Relaxed surfaces of LiRh3 (Imm2)

Miller indices refer to the conventional cell with roughly a = 2.7 Å, b = 8.6 Å, c = 4.6 Å. A slab's termination, or an adsorbate's site, needn't be the most stable one. Unless it was free, the lattice is the bulk crystal's, which may come from another functional.

A (010) slab (2 Li and 6 Rh atoms), relaxed in RPBE with the first 4 atoms held:
8
Lattice="2.694 0 0 0 4.7214 0 0 0 20.9256" pbc="T T F"
Rh 0 1.45 5.966
Rh 1.347 3.812 6.07
Rh 0 0.047 8.148
Li 1.347 2.362 8.148
Rh 1.347 3.891 10.262
Rh 0 1.52 10.37
Rh 1.347 2.48 12.441
Li 0 0.082 12.541

A (010) slab with H added as an adsorbate (1 H, 4 Li and 12 Rh atoms), relaxed in RPBE with the first 8 atoms held:
17
Lattice="-5.3879 0 0 -2.694 -4.7214 0 0 0 20.9256" pbc="T T F"
Rh -5.388 -3.271 5.966
Rh -2.694 -3.271 5.966
Rh -4.041 -0.909 6.07
Rh -1.347 -0.909 6.07
Rh -5.388 -4.675 8.148
Rh -2.694 -4.675 8.148
Li -4.041 -2.359 8.148
Li -1.347 -2.359 8.148
Rh -4.039 -0.795 10.258
Rh -1.352 -0.795 10.257
Rh -5.391 -3.169 10.388
Rh -2.697 -3.175 10.388
Rh -4.033 -2.183 12.452
Rh -1.366 -2.182 12.452
Li -5.394 -4.578 12.584
Li -2.699 -4.621 12.581
H -5.394 -1.728 13.547

A (010) slab with H added as an adsorbate (1 H, 4 Li and 12 Rh atoms), relaxed in RPBE with the first 8 atoms held:
17
Lattice="-5.3879 0 0 -2.694 -4.7214 0 0 0 20.9256" pbc="T T F"
Rh -5.388 -3.271 5.966
Rh -2.694 -3.271 5.966
Rh -4.041 -0.909 6.07
Rh -1.347 -0.909 6.07
Rh -5.388 -4.675 8.148
Rh -2.694 -4.675 8.148
Li -4.041 -2.359 8.148
Li -1.347 -2.359 8.148
Rh -1.347 -0.813 10.248
Rh -4.041 -0.802 10.27
Rh -5.384 -3.193 10.387
Rh -2.698 -3.193 10.387
Rh -4.041 -2.198 12.435
Rh -1.347 -2.128 12.445
Li -5.364 -4.603 12.627
Li -2.718 -4.603 12.627
H -1.347 -1.07 13.702
